Relaxed structures: Fm-3m SrO(100) on I4/mmm Ba2ZrS4(001)

2 cells of SrO(100) on 1 of Ba2ZrS4(001), with [010] along [010]; the film is strained by −3.7% and −3.7% in the plane and +2.2% along its normal. The learned potential PET-MAD placed the film on the substrate, for up to three pairs of terminations. DFT then relaxed up to 6 Å on each side of the interface, with the rest of the substrate held and the rest of the film rigid, and the same atoms of each slab alone.

The interface (6 Ba, 14 O, 12 S, 14 Sr and 3 Zr atoms), relaxed in r2SCAN+rVV10:
49
Lattice="4.9585 0 0 0 4.9585 0 0 0 53.76" pbc="T T F"
S 4.952 4.953 7.166
Ba 2.486 2.478 7.601
S 0.006 2.477 9.74
Zr 0.003 4.956 9.704
S 2.48 4.956 9.739
Ba 2.479 2.479 11.976
S 0 0 12.319
S 2.479 2.479 15.042
Ba 0 0 15.385
S 2.479 0 17.621
S 0 2.479 17.621
Zr 2.479 2.479 17.621
Ba 0 0 19.858
S 2.479 2.479 20.201
S 0 0 22.924
Ba 2.479 2.479 23.267
Zr 0.004 0.002 25.51
S 2.482 0.002 25.506
S 0.004 2.48 25.506
Ba 2.49 2.485 27.694
S 4.954 4.955 28.102
O 2.5 2.488 30.359
Sr 2.507 0.01 30.79
Sr 0.023 2.491 30.794
O 0.027 0.011 31.21
Sr 0.027 0.011 33.547
O 2.506 0.01 33.494
O 0.025 2.49 33.492
Sr 2.505 2.489 33.534
O 0.027 0.011 36.149
Sr 2.506 0.011 36.149
Sr 0.027 2.49 36.149
O 2.506 2.49 36.149
Sr 0.027 0.011 38.779
O 2.506 0.011 38.779
O 0.027 2.49 38.779
Sr 2.506 2.49 38.779
O 0.027 0.011 41.41
Sr 2.506 0.011 41.41
Sr 0.027 2.49 41.41
O 2.506 2.49 41.41
Sr 0.027 0.01 44.04
O 2.506 0.01 44.031
O 0.027 2.489 44.031
Sr 2.506 2.489 44.04
O 0.026 0.005 46.563
O 2.505 2.484 46.563
Sr 2.506 0.008 46.658
Sr 0.026 2.487 46.658

The strained slab of Fm-3m SrO(100) alone (14 O and 14 Sr atoms), relaxed in r2SCAN+rVV10:
28
Lattice="4.9585 0 0 0 4.9585 0 0 0 28.8" pbc="T T F"
Sr 2.511 0.011 6.545
Sr 0.032 2.49 6.546
O 0.032 0.011 6.617
O 2.512 2.49 6.617
O 2.511 0.012 9.122
O 0.032 2.491 9.122
Sr 0.032 0.012 9.151
Sr 2.511 2.491 9.152
O 0.033 0.013 11.77
Sr 2.512 0.013 11.77
Sr 0.033 2.492 11.77
O 2.512 2.492 11.77
Sr 0.033 0.013 14.401
O 2.512 0.013 14.401
O 0.033 2.492 14.401
Sr 2.512 2.492 14.401
O 0.033 0.013 17.031
Sr 2.512 0.013 17.031
Sr 0.033 2.492 17.031
O 2.512 2.492 17.031
Sr 0.033 0.012 19.662
O 2.511 0.012 19.652
O 0.032 2.491 19.652
Sr 2.512 2.492 19.662
O 0.032 0.007 22.185
O 2.511 2.486 22.185
Sr 2.511 0.01 22.28
Sr 0.032 2.489 22.28
